Relaxed surfaces of HgNa2Cl4 (Fd-3m)

Miller indices refer to the conventional cell with roughly a = 11.2 Å. A slab's termination, or an adsorbate's site, needn't be the most stable one. Unless it was free, the lattice is the bulk crystal's, which may come from another functional.

A (311) slab (64 Cl, 16 Hg and 32 Na atoms), relaxed in r2SCAN+rVV10:
112
Lattice="13.7418 0 0 4.5806 15.1921 0 0 0 28.352" pbc="T T F"
Cl 11.144 12.423 7.679
Cl 7.734 1.626 7.776
Cl 9.842 4.796 8.106
Cl 3.673 9.188 8.141
Cl 1.715 1.713 8.152
Cl 10.077 8.535 8.231
Cl 2.815 5.364 8.437
Cl 4.792 13.233 8.459
Na 11.871 6.468 8.739
Na 11.77 14.551 9.021
Na 5.695 10.823 9.095
Na 7.088 14.398 9.084
Na 4.012 3.167 9.172
Na 8.375 6.603 9.241
Hg 10.227 10.78 9.246
Hg 13.396 1.656 9.269
Na 4.663 6.914 9.336
Hg 15.531 9.994 9.369
Hg 8.536 3.041 9.5
Cl 14.623 12.166 9.832
Cl 4.802 0.582 9.874
Cl 11.274 0.788 9.871
Cl 13.841 8.135 9.868
Cl 12.958 4.237 9.994
Cl 6.276 4.714 10.016
Cl 8.004 11.974 9.989
Cl 6.767 8.469 10.178
Na 15.153 5.702 10.628
Na 17.002 13.486 10.566
Cl 10.256 7.006 11.476
Cl 4.312 11.085 11.528
Cl 5.61 14.985 11.478
Cl 11.342 10.887 11.581
Cl 12.628 14.878 11.584
Cl 2.699 3.418 11.683
Cl 9.267 3.364 11.806
Cl 3.468 7.2 11.779
Hg 5.662 0.427 12.251
Na 11.639 4.643 12.305
Hg 8.17 8.107 12.336
Na 12.542 8.517 12.272
Na 13.572 12.369 12.34
Na 6.632 12.49 12.324
Na 10.372 0.977 12.504
Na 4.891 4.946 12.502
Hg 1.34 1.801 13.02
Cl 13.783 6.154 13.073
Hg 3.36 9.344 13.129
Cl 15.879 13.72 13.106
Cl 14.663 10.005 13.27
Cl 8.94 13.792 13.335
Cl 12.637 2.32 13.449
Cl 5.881 2.541 13.527
Cl 7.764 10.232 13.505
Cl 7.048 6.243 13.66
Na 10.163 11.395 13.999
Na 8.16 3.797 14.353
Cl 11.274 8.95 14.692
Cl 10.558 4.961 14.847
Cl 12.441 12.651 14.825
Cl 5.686 12.872 14.903
Cl 9.383 1.4 15.017
Cl 3.659 5.187 15.082
Cl 2.444 1.472 15.246
Hg 14.963 5.848 15.223
Cl 4.539 9.038 15.279
Hg 16.982 13.391 15.332
Na 13.432 10.246 15.85
Na 7.95 14.215 15.848
Na 11.69 2.702 16.028
Na 4.75 2.823 16.012
Hg 10.152 7.085 16.016
Na 6.683 10.549 16.047
Na 5.78 6.675 16.08
Hg 12.661 14.765 16.101
Cl 9.055 11.828 16.546
Cl 14.854 7.992 16.572
Cl 15.624 11.774 16.669
Cl 5.694 0.314 16.768
Cl 14.01 4.107 16.824
Cl 6.98 4.305 16.771
Cl 12.713 0.207 16.874
Cl 8.067 8.186 16.876
Na 3.169 9.49 17.724
Na 1.32 1.706 17.786
Cl 11.555 6.723 18.174
Cl 12.047 10.479 18.336
Cl 10.318 3.218 18.363
Cl 5.364 10.955 18.358
Cl 3.699 3.026 18.52
Cl 4.481 7.057 18.484
Cl 7.048 14.404 18.481
Cl 13.52 14.61 18.478
Hg 9.786 12.151 18.852
Hg 2.792 5.198 18.983
Na 13.659 8.278 19.016
Hg 8.096 4.412 19.106
Na 9.947 8.589 19.111
Hg 4.926 13.536 19.083
Na 14.31 12.025 19.18
Na 6.552 0.641 19.331
Na 11.235 0.794 19.268
Na 12.627 4.369 19.257
Na 6.451 8.724 19.613
Cl 13.53 1.959 19.893
Cl 15.507 9.828 19.915
Cl 8.245 6.657 20.121
Cl 14.649 6.004 20.211
Cl 8.48 10.396 20.246
Cl 16.607 13.479 20.2
Cl 10.588 13.566 20.576
Cl 7.178 2.769 20.673

A (310) slab (48 Cl, 12 Hg and 24 Na atoms), relaxed in r2SCAN+rVV10:
84
Lattice="11.2201 0 0 0 17.7406 0 0 0 25.5293" pbc="T T F"
Cl 2.404 15.832 7.18
Cl 3.126 7.295 7.291
Cl 11.049 0.855 8.06
Na 5.62 7.652 8.13
Na 2.487 0.677 8.236
Cl 5.687 10.206 8.183
Cl 0.326 9.949 8.305
Na 2.929 10.067 8.276
Cl 5.145 0.698 8.41
Hg 3.838 15.107 8.849
Hg 2.092 5.882 8.96
Na 5.65 3.176 9.15
Cl 8.3 3.642 9.098
Na 0.169 12.449 9.127
Cl 2.819 3.528 9.156
Cl 2.922 12.583 9.324
Cl 8.619 12.624 9.313
Hg 9.864 1.81 9.937
Cl 0.006 15.06 9.928
Cl 5.57 5.95 10.09
Cl 11.148 6.245 10.068
Hg 7.09 10.915 10.19
Cl 5.761 14.972 10.236
Na 8.581 15.212 10.154
Na 8.329 6.005 10.286
Na 11.142 8.958 10.694
Cl 2.867 8.74 10.807
Cl 8.333 8.732 10.891
Cl 2.788 17.585 10.882
Na 5.592 17.72 10.943
Cl 8.341 0.015 11.064
Na 2.698 2.459 11.803
Cl 5.453 2.587 11.793
Cl 0.153 11.501 11.777
Na 2.91 11.451 11.842
Cl 11.189 2.696 11.933
Hg 1.173 15.898 11.933
Hg 4.245 7.059 12.107
Cl 5.64 11.479 12.164
Cl 2.728 5.155 12.685
Na 11.195 5.341 12.672
Cl 2.855 14.119 12.69
Cl 8.465 5.396 12.839
Cl 8.339 14.36 12.844
Na 5.585 14.173 12.858
Cl 0.03 8.036 13.365
Hg 9.855 12.456 13.422
Hg 6.784 3.616 13.596
Cl 5.579 16.818 13.597
Na 8.52 8.064 13.688
Cl 11.063 16.928 13.736
Na 8.308 17.056 13.727
Cl 5.763 8.013 13.752
Cl 2.731 1.76 14.466
Na 11.202 1.794 14.586
Cl 8.398 1.93 14.647
Cl 2.723 10.782 14.639
Cl 8.477 10.775 14.722
Na 5.532 10.556 14.835
Na 2.719 13.51 15.244
Cl 0.151 4.543 15.294
Hg 1.48 8.599 15.34
Na 2.971 4.303 15.375
Cl 11.18 13.565 15.44
Cl 5.538 13.27 15.461
Cl 5.616 4.454 15.602
Hg 4.254 17.705 15.592
Cl 3.009 6.891 16.216
Cl 8.532 6.932 16.205
Na 5.779 7.066 16.402
Cl 2.69 15.873 16.431
Cl 8.429 15.986 16.373
Na 0.04 16.339 16.379
Hg 7.702 13.633 16.569
Hg 9.448 4.408 16.68
Cl 10.755 1.076 17.12
Cl 5.937 9.566 17.224
Na 8.098 1.097 17.294
Cl 0.077 9.308 17.346
Na 8.539 9.447 17.254
Na 0.01 11.863 17.4
Cl 5.438 0.919 17.469
Cl 8.736 12.22 18.239
Cl 8.014 3.682 18.35

A (100) slab (16 Cl, 4 Hg and 8 Na atoms), relaxed in r2SCAN+rVV10:
28
Lattice="7.9338 0 0 0 7.9338 0 0 0 26.1429" pbc="T T F"
Cl 0.115 3.604 7.138
Cl 3.852 3.604 7.138
Na 5.95 4.302 8.369
Hg 1.983 4.114 8.634
Cl 1.983 6.189 10.137
Na 0.007 0.266 10.164
Na 3.96 0.266 10.164
Cl 5.95 2.217 10.222
Cl 5.95 6.196 10.278
Cl 1.983 2.11 10.396
Hg 5.95 4.124 11.878
Cl 0.098 0.22 12.921
Cl 3.869 0.22 12.921
Na 1.983 6.155 12.985
Na 1.983 2.188 13.158
Cl 0.098 4.187 13.222
Cl 3.869 4.187 13.222
Hg 5.95 0.157 14.265
Cl 1.983 6.077 15.747
Cl 5.95 2.229 15.864
Cl 5.95 6.183 15.921
Cl 1.983 2.222 16.006
Na 0.007 4.233 15.979
Na 3.96 4.233 15.979
Hg 1.983 0.147 17.509
Na 5.95 0.335 17.774
Cl 0.115 7.571 19.005
Cl 3.852 7.571 19.005

A (211) slab (40 Cl, 10 Hg and 20 Na atoms), relaxed in r2SCAN+rVV10 with the first 20 atoms held:
70
Lattice="7.9338 0 0 0 19.4338 0 0 0 26.3554" pbc="T T F"
Na 0 9.717 12.033
Na 3.967 9.717 12.033
Cl 4.04 14.605 11.991
Cl 7.861 14.605 11.991
Cl 0.073 4.829 12.074
Cl 3.894 4.829 12.074
Cl 5.95 11.307 13.094
Cl 1.983 1.708 13.178
Na 1.983 6.478 13.178
Cl 1.983 11.247 13.178
Hg 1.983 13.766 13.178
Na 5.95 16.195 13.178
Hg 1.983 18.624 13.178
Cl 5.95 1.649 13.262
Na 0 3.239 14.323
Na 3.967 3.239 14.323
Cl 0.073 8.127 14.281
Cl 3.894 8.127 14.281
Cl 4.04 17.785 14.365
Cl 7.861 17.785 14.365
Cl 7.817 9.094 7.064
Cl 3.9 8.597 7.207
Na 6.198 6.976 7.431
Cl 0.55 5.759 8.399
Hg 1.798 8.004 8.368
Na 5.773 10.076 8.516
Cl 1.977 15.123 8.506
Cl 4.648 5.259 8.701
Cl 5.915 14.829 8.859
Hg 1.809 12.944 9.413
Cl 2.99 1.764 9.642
Cl 6.877 2.449 9.563
Cl 3.817 11.489 9.847
Na 4.071 16.439 9.818
Na 7.757 16.392 9.795
Cl 7.89 11.427 9.876
Na 2.275 4.438 9.973
Cl 6.025 8.251 10.607
Hg 6.112 5.476 10.663
Na 0.654 0.956 10.782
Na 5.888 13.049 10.822
Cl 1.879 17.917 10.773
Hg 5.019 1.421 10.93
Cl 1.994 8.184 10.924
Cl 5.907 18.206 10.921
Cl 1.994 4.772 15.432
Hg 5.019 11.535 15.426
Cl 5.907 14.183 15.435
Na 5.888 19.341 15.534
Na 0.654 12 15.573
Cl 1.879 14.473 15.583
Cl 6.025 4.705 15.748
Hg 6.112 7.48 15.693
Na 2.275 8.518 16.383
Cl 3.817 1.467 16.509
Cl 7.89 1.529 16.479
Na 4.071 15.95 16.537
Na 7.757 15.998 16.56
Cl 2.99 11.192 16.713
Cl 6.877 10.507 16.792
Hg 1.809 0.012 16.942
Cl 5.915 17.561 17.496
Cl 4.648 7.697 17.654
Na 5.773 2.88 17.84
Cl 1.977 17.267 17.85
Hg 1.798 4.952 17.988
Cl 0.55 7.197 17.957
Na 6.198 5.98 18.924
Cl 3.9 4.359 19.148
Cl 7.817 3.862 19.291

A (310) slab (48 Cl, 12 Hg and 24 Na atoms), relaxed in r2SCAN+rVV10 with the first 34 atoms held:
84
Lattice="11.2201 0 0 0 17.7406 0 0 0 27.1084" pbc="T T F"
Cl 2.856 0.065 11.748
Cl 2.754 8.935 11.748
Na 5.61 0 11.78
Cl 8.466 8.805 11.813
Na 0 8.87 11.78
Cl 8.364 17.676 11.813
Cl 5.559 2.629 12.602
Cl 0.051 11.499 12.602
Cl 0.051 2.694 12.732
Na 2.805 2.661 12.667
Hg 4.208 7.096 12.667
Na 2.805 11.531 12.667
Cl 5.559 11.564 12.732
Hg 1.403 15.967 12.667
Cl 8.466 5.387 13.522
Cl 8.364 14.257 13.522
Na 0 5.322 13.554
Cl 2.754 5.257 13.587
Cl 2.856 14.127 13.587
Na 5.61 14.192 13.554
Hg 7.013 3.548 14.441
Na 8.415 7.983 14.441
Cl 11.169 7.951 14.376
Hg 9.818 12.418 14.441
Cl 5.661 16.821 14.376
Na 8.415 16.854 14.441
Cl 5.661 8.016 14.506
Cl 11.169 16.886 14.506
Na 0 1.774 15.328
Cl 2.754 1.839 15.296
Na 5.61 10.644 15.328
Cl 2.856 10.709 15.296
Cl 8.466 1.709 15.361
Cl 8.364 10.579 15.361
Cl 4.965 4.546 7.553
Na 3.925 2.169 7.831
Na 5.558 7.075 8.131
Cl 2.831 7.534 8.063
Cl 8.175 7.75 8.284
Cl 5.553 10.36 8.892
Cl 0.025 9.978 9.224
Na 2.768 9.972 9.227
Cl 5.658 0.977 9.292
Hg 8.542 9.89 9.434
Hg 2.303 5.712 9.502
Cl 8.495 12.362 9.669
Cl 8.489 3.791 9.833
Cl 2.595 3.383 10.016
Na 5.748 3.544 9.968
Na 0.088 12.537 10.096
Cl 2.801 12.501 10.079
Hg 5.485 12.403 10.281
Cl 5.552 6.193 10.748
Cl 11.194 15.162 10.745
Na 8.497 6.352 10.766
Cl 5.853 14.815 10.779
Cl 0.151 6.225 10.88
Na 8.551 14.944 10.895
Hg 9.153 2.22 11.502
Hg 3.543 17.294 15.606
Na 2.941 4.57 16.213
Cl 5.761 13.29 16.228
Cl 0.243 4.699 16.33
Na 2.887 13.162 16.342
Cl 5.584 4.353 16.364
Cl 11.162 13.322 16.36
Hg 11.095 7.112 16.827
Na 5.698 6.977 17.012
Cl 8.411 7.013 17.029
Na 0.138 15.971 17.14
Cl 8.206 16.131 17.092
Cl 2.878 15.724 17.275
Cl 2.885 7.153 17.439
Hg 7.913 13.803 17.607
Hg 2.932 9.625 17.675
Cl 0.048 0.797 17.817
Cl 5.635 9.537 17.885
Na 8.378 9.543 17.882
Cl 11.163 9.155 18.217
Cl 2.565 11.765 18.824
Cl 8.441 11.981 19.046
Na 11.168 12.44 18.977
Na 9.536 17.346 19.278
Cl 10.575 14.969 19.555

A (210) slab (40 Cl, 10 Hg and 20 Na atoms), relaxed in r2SCAN+rVV10 with the first 22 atoms held:
70
Lattice="11.2201 0 0 -5.6101 12.5445 0 0 0 27.5023" pbc="T T F"
Hg 1.403 0.627 11.869
Cl 5.559 4.995 12.428
Na 2.805 5.018 12.497
Cl -2.754 11.221 12.52
Na 0 11.29 12.497
Cl 2.754 11.359 12.474
Cl 0.051 5.041 12.566
Hg 4.208 9.408 13.124
Cl 5.661 1.231 13.682
Cl -2.754 7.596 13.728
Cl -0.051 1.277 13.82
Na 8.415 1.254 13.751
Na 0 7.527 13.751
Cl 2.754 7.458 13.774
Hg 7.013 5.645 14.378
Cl -0.051 10.013 14.937
Cl 8.466 3.694 15.029
Na 0 3.763 15.006
Cl 2.754 3.832 14.983
Na -2.805 10.036 15.006
Cl 5.661 10.059 15.075
Hg 4.208 1.882 15.633
Cl 2.43 1.419 7.199
Cl 0.736 7.822 7.157
Na -1.677 7.904 8.042
Cl -0.176 4.121 8.33
Na 2.513 3.905 8.624
Hg 4.024 0.673 8.666
Cl 3.204 10.346 8.727
Cl 5.225 3.559 8.753
Cl -2.734 10.225 8.803
Na 5.869 10.427 9.048
Hg 1.711 8.42 9.348
Cl 0.057 0.421 9.798
Na 5.651 6.006 9.926
Cl 8.346 6.377 9.886
Na 8.635 0.14 10.032
Cl 2.924 6.262 10.031
Cl 0.185 12.516 10.029
Hg -1.189 4.379 10.492
Cl 2.899 2.54 11.143
Na 5.69 2.6 11.216
Cl 5.646 8.703 11.153
Na -2.806 8.792 11.204
Cl 0.022 8.802 11.229
Cl 8.415 2.54 11.296
Cl -0.048 6.219 16.148
Cl 5.447 6.349 16.241
Cl 8.347 0.098 16.352
Na 2.635 6.267 16.375
Na 5.514 12.446 16.364
Cl 2.763 0.018 16.471
Hg 1.537 10.445 16.859
Cl -0.039 2.445 17.446
Cl -2.91 8.571 17.433
Na 8.451 2.704 17.508
Na 5.537 8.871 17.493
Cl 5.706 2.362 17.676
Cl 2.877 8.585 17.725
Hg -1.275 6.966 18.413
Na 5.647 4.944 18.477
Hg 2.04 2.454 18.732
Cl 2.988 4.726 18.721
Cl 5.823 11.196 18.685
Na -2.8 10.973 18.801
Cl 8.202 4.92 18.916
Cl -0.073 10.782 18.851
Na 5.598 0.655 19.681
Cl 0.217 6.764 20.202
Cl 3.019 0.883 20.287

A (110) slab (24 Cl, 6 Hg and 12 Na atoms), relaxed in r2SCAN+rVV10:
42
Lattice="7.9338 0 0 0 11.2201 0 0 0 26.866" pbc="T T F"
Cl 5.95 6.587 6.937
Cl 1.983 5.17 7.184
Na 1.983 7.66 7.79
Hg 5.95 6.612 9.241
Hg 1.983 4.053 9.353
Cl 0.079 8.615 9.391
Cl 3.888 8.615 9.391
Cl 4.07 2.634 9.454
Cl 7.831 2.634 9.454
Na 3.99 0.005 9.807
Na 7.91 0.005 9.807
Na 1.983 8.408 11.333
Na 5.95 2.931 11.363
Cl 1.983 5.631 11.413
Cl 5.95 5.805 11.492
Cl 1.983 11.2 11.535
Cl 5.95 0.137 11.564
Hg 1.983 1.672 13.433
Cl 4.102 2.99 13.433
Cl 7.799 2.99 13.433
Na 0.111 5.672 13.433
Na 3.856 5.672 13.433
Cl 0.16 8.375 13.433
Cl 3.807 8.375 13.433
Hg 5.95 9.615 13.433
Cl 5.95 0.137 15.302
Cl 1.983 11.2 15.331
Cl 5.95 5.805 15.374
Na 5.95 2.931 15.503
Cl 1.983 5.631 15.453
Na 1.983 8.408 15.533
Na 3.99 0.005 17.059
Na 7.91 0.005 17.059
Cl 4.07 2.634 17.412
Cl 7.831 2.634 17.412
Hg 1.983 4.053 17.513
Cl 0.079 8.615 17.475
Cl 3.888 8.615 17.475
Hg 5.95 6.612 17.625
Na 1.983 7.66 19.076
Cl 1.983 5.17 19.682
Cl 5.95 6.587 19.929

A (111) slab (32 Cl, 8 Hg and 16 Na atoms), relaxed in r2SCAN+rVV10 with the first 22 atoms held:
56
Lattice="7.9338 0 0 0 13.7418 0 0 0 27.7759" pbc="T T F"
Cl 0.073 0.042 12.239
Cl 3.894 0.042 12.239
Cl 1.983 3.352 12.239
Cl 5.95 3.435 12.179
Cl 4.04 6.913 12.239
Cl 7.861 6.913 12.239
Cl 5.95 10.222 12.239
Cl 1.983 10.306 12.179
Hg 1.983 5.726 13.078
Hg 5.95 12.597 13.078
Na 1.983 1.145 13.888
Na 5.95 8.016 13.888
Hg 5.95 3.435 14.698
Hg 1.983 10.306 14.698
Cl 0.073 2.248 15.537
Cl 3.894 2.248 15.537
Cl 5.95 5.81 15.537
Cl 4.04 9.119 15.537
Cl 7.861 9.119 15.537
Cl 1.983 12.681 15.537
Cl 1.983 5.726 15.596
Cl 5.95 12.597 15.596
Na 5.95 2.859 7.619
Cl 0.303 11.359 8.919
Cl 3.664 11.359 8.919
Cl 4.157 4.43 8.969
Cl 7.743 4.43 8.969
Cl 1.983 7.948 9.013
Cl 1.983 1.301 9.134
Hg 5.95 11.692 9.082
Cl 5.95 0.805 9.151
Hg 1.983 5.557 9.196
Cl 5.95 8.182 9.213
Na 3.988 2.162 10.613
Na 7.912 2.162 10.613
Na 5.95 5.862 10.574
Na 0.049 9.109 10.613
Na 3.918 9.109 10.613
Na 1.983 12.79 10.563
Na 4.016 0.052 17.163
Na 7.885 0.052 17.163
Na 1.983 3.3 17.202
Na 0.022 6.999 17.163
Na 3.945 6.999 17.163
Na 5.95 10.113 17.213
Cl 1.983 0.979 18.562
Hg 5.95 3.604 18.58
Cl 5.95 7.86 18.641
Cl 1.983 8.356 18.625
Hg 1.983 11.211 18.694
Cl 5.95 1.213 18.763
Cl 0.19 4.731 18.806
Cl 3.776 4.731 18.806
Cl 4.27 11.544 18.857
Cl 7.631 11.544 18.857
Na 1.983 6.302 20.157

A (211) slab (64 Cl, 16 Hg and 32 Na atoms), relaxed in r2SCAN+rVV10 with the first 36 atoms held:
112
Lattice="7.9338 0 0 0 19.4338 0 0 0 33.2263" pbc="T T F"
Cl 5.95 1.649 13.262
Na 0 3.239 14.323
Na 3.967 3.239 14.323
Cl 0.073 8.127 14.281
Cl 3.894 8.127 14.281
Cl 4.04 17.785 14.365
Cl 7.861 17.785 14.365
Cl 1.983 4.829 15.384
Na 5.95 0 15.468
Cl 5.95 4.769 15.468
Hg 5.95 7.288 15.468
Na 1.983 9.717 15.468
Hg 5.95 12.146 15.468
Cl 5.95 14.664 15.468
Cl 1.983 14.605 15.552
Cl 4.04 1.649 16.571
Cl 7.861 1.649 16.571
Na 0 16.195 16.613
Na 3.967 16.195 16.613
Cl 0.073 11.307 16.655
Cl 3.894 11.307 16.655
Cl 5.95 17.785 17.674
Hg 1.983 0.81 17.758
Na 5.95 3.239 17.758
Hg 1.983 5.668 17.758
Cl 5.95 8.127 17.842
Cl 1.983 8.186 17.758
Na 1.983 12.956 17.758
Cl 1.983 17.725 17.758
Cl 4.04 4.829 18.945
Cl 7.861 4.829 18.945
Na 0 9.717 18.903
Na 3.967 9.717 18.903
Cl 0.073 14.605 18.861
Cl 3.894 14.605 18.861
Cl 1.983 11.307 19.965
Cl 0.254 9.265 7.072
Cl 4.257 8.843 7.252
Na 6.489 7.258 7.692
Cl 0.852 5.868 8.284
Hg 2.168 8.068 8.276
Na 6.274 10.392 8.529
Cl 1.754 15.14 8.475
Cl 4.791 5.408 8.643
Cl 5.612 14.862 8.926
Hg 2.469 13.118 9.471
Cl 2.972 1.949 9.636
Cl 6.763 2.456 9.566
Na 7.566 16.411 9.752
Na 3.774 16.539 9.795
Cl 4.095 11.423 9.909
Na 2.492 4.656 10.003
Cl 0.25 11.771 9.993
Hg 6.263 5.278 10.55
Cl 6.293 8.279 10.458
Cl 1.653 18.082 10.735
Na 0.696 1.222 10.867
Cl 2.241 8.113 10.898
Cl 5.644 18.204 10.909
Hg 4.923 1.356 10.961
Na 6.009 13.185 10.972
Cl 0.249 4.806 11.946
Na 0.197 9.696 11.868
Cl 3.764 14.683 11.944
Na 4.325 9.497 11.954
Cl 7.89 14.851 12.051
Cl 4.1 4.837 12.158
Cl 6.124 11.352 13.081
Na 5.846 16.282 13.08
Cl 1.984 1.623 13.213
Na 2.074 6.486 13.163
Cl 2.185 11.19 13.164
Hg 1.779 13.605 13.25
Hg 2.005 18.478 13.198
Cl 5.951 11.333 20.013
Hg 5.972 13.912 20.028
Hg 5.746 18.784 19.976
Cl 2.157 1.604 20.145
Cl 6.152 1.766 20.062
Na 6.041 6.47 20.063
Na 1.879 16.108 20.147
Cl 0.133 8.119 21.068
Cl 3.923 17.539 21.175
Na 0.358 3.459 21.272
Cl 4.216 8.15 21.281
Cl 7.731 17.707 21.282
Na 4.164 3.26 21.359
Cl 6.207 4.843 22.328
Hg 0.956 11.6 22.266
Cl 1.677 14.186 22.318
Na 2.042 19.204 22.255
Na 4.663 11.734 22.359
Cl 5.62 14.308 22.491
Hg 2.296 7.678 22.676
Cl 2.326 4.677 22.769
Cl 4.217 1.185 23.234
Na 6.459 8.3 23.223
Cl 0.128 1.533 23.317
Na 7.741 15.851 23.431
Na 3.599 15.979 23.474
Cl 6.939 11.007 23.59
Cl 2.796 10.5 23.661
Hg 6.436 19.272 23.755
Cl 1.645 17.528 24.3
Cl 0.824 7.548 24.583
Na 2.307 2.564 24.697
Cl 5.721 17.249 24.752
Cl 4.819 7.087 24.942
Hg 6.135 4.888 24.95
Na 2.522 5.698 25.534
Cl 0.291 4.113 25.974
Cl 4.221 3.691 26.154

A (310) slab (72 Cl, 18 Hg and 36 Na atoms), relaxed in r2SCAN+rVV10 with the first 48 atoms held:
126
Lattice="11.2201 0 0 0 17.7406 0 0 0 30.8515" pbc="T T F"
Cl 8.466 5.387 12.732
Cl 8.364 14.257 12.732
Na 0 5.322 12.765
Cl 2.754 5.257 12.797
Cl 2.856 14.127 12.797
Na 5.61 14.192 12.765
Cl 11.169 7.951 13.587
Cl 5.661 16.821 13.587
Hg 7.013 3.548 13.652
Cl 5.661 8.016 13.717
Na 8.415 7.983 13.652
Hg 9.818 12.418 13.652
Na 8.415 16.854 13.652
Cl 11.169 16.886 13.717
Na 0 1.774 14.539
Cl 2.754 1.839 14.506
Na 5.61 10.644 14.539
Cl 2.856 10.709 14.506
Cl 8.466 1.709 14.571
Cl 8.364 10.579 14.571
Hg 4.208 0 15.426
Cl 0.051 4.403 15.361
Na 2.805 4.435 15.426
Hg 1.403 8.87 15.426
Na 2.805 13.305 15.426
Cl 5.559 13.273 15.361
Cl 5.559 4.468 15.491
Cl 0.051 13.338 15.491
Cl 2.856 7.031 16.345
Na 5.61 7.096 16.313
Cl 8.364 7.161 16.28
Cl 2.754 15.902 16.345
Na 0 15.967 16.313
Cl 8.466 16.031 16.28
Cl 11.169 0.855 17.135
Cl 5.661 9.725 17.135
Na 8.415 0.887 17.2
Hg 9.818 5.322 17.2
Na 8.415 9.757 17.2
Hg 7.013 14.192 17.2
Cl 5.661 0.92 17.265
Cl 11.169 9.79 17.265
Na 5.61 3.548 18.087
Cl 8.364 3.483 18.119
Cl 2.856 3.613 18.054
Na 0 12.418 18.087
Cl 8.466 12.353 18.119
Cl 2.754 12.483 18.054
Cl 2.402 15.969 7.14
Cl 3.014 7.339 7.206
Na 5.551 7.617 7.905
Cl 11.074 1.004 8.021
Cl 5.647 10.158 8.144
Na 2.492 0.782 8.29
Na 2.891 10.14 8.258
Cl 5.143 0.795 8.432
Cl 0.288 9.928 8.408
Hg 3.825 15.206 8.797
Hg 2.011 5.997 8.941
Cl 8.296 3.667 9.108
Cl 8.564 12.655 9.076
Na 5.646 3.247 9.231
Cl 2.823 3.661 9.206
Na 0.101 12.451 9.175
Cl 2.859 12.681 9.271
Cl 0.006 15.123 9.842
Hg 9.856 1.818 9.945
Cl 5.59 6.048 9.991
Hg 7.158 10.926 10.084
Na 8.576 15.181 10.098
Na 8.352 6.078 10.183
Cl 11.141 6.283 10.176
Cl 5.746 15.046 10.179
Cl 2.795 8.788 10.764
Cl 8.317 8.764 10.901
Na 11.12 8.994 10.855
Cl 2.793 17.637 10.926
Na 5.605 0.051 10.952
Cl 8.366 17.737 11.027
Na 2.731 2.555 11.826
Cl 0.062 11.544 11.823
Na 2.822 11.546 11.773
Cl 5.484 2.644 11.879
Cl 11.215 2.71 11.93
Hg 4.213 7.102 11.948
Hg 1.222 15.808 11.86
Cl 5.58 11.527 11.96
Cl 5.58 6.214 18.891
Hg 4.213 10.638 18.904
Cl 11.215 15.031 18.921
Hg 1.222 1.933 18.992
Cl 0.062 6.196 19.029
Cl 5.484 15.097 18.972
Na 2.731 15.186 19.026
Na 2.822 6.194 19.079
Cl 8.366 0.003 19.825
Cl 2.793 0.103 19.925
Na 5.605 17.69 19.899
Na 11.12 8.747 19.997
Cl 8.317 8.976 19.951
Cl 2.795 8.952 20.087
Cl 5.746 2.695 20.672
Cl 11.141 11.458 20.675
Na 8.352 11.663 20.668
Na 8.576 2.56 20.753
Hg 7.158 6.814 20.768
Cl 5.59 11.692 20.86
Hg 9.856 15.923 20.906
Cl 0.006 2.617 21.01
Cl 2.859 5.06 21.58
Cl 2.823 14.08 21.646
Na 5.646 14.494 21.62
Na 0.101 5.289 21.676
Cl 8.296 14.073 21.744
Cl 8.564 5.085 21.775
Hg 2.011 11.743 21.91
Hg 3.825 2.535 22.055
Cl 0.288 7.813 22.443
Cl 5.143 16.945 22.42
Na 2.891 7.601 22.593
Na 2.492 16.958 22.562
Cl 5.647 7.582 22.707
Cl 11.074 16.737 22.83
Na 5.551 10.123 22.947
Cl 3.014 10.402 23.645
Cl 2.402 1.771 23.712
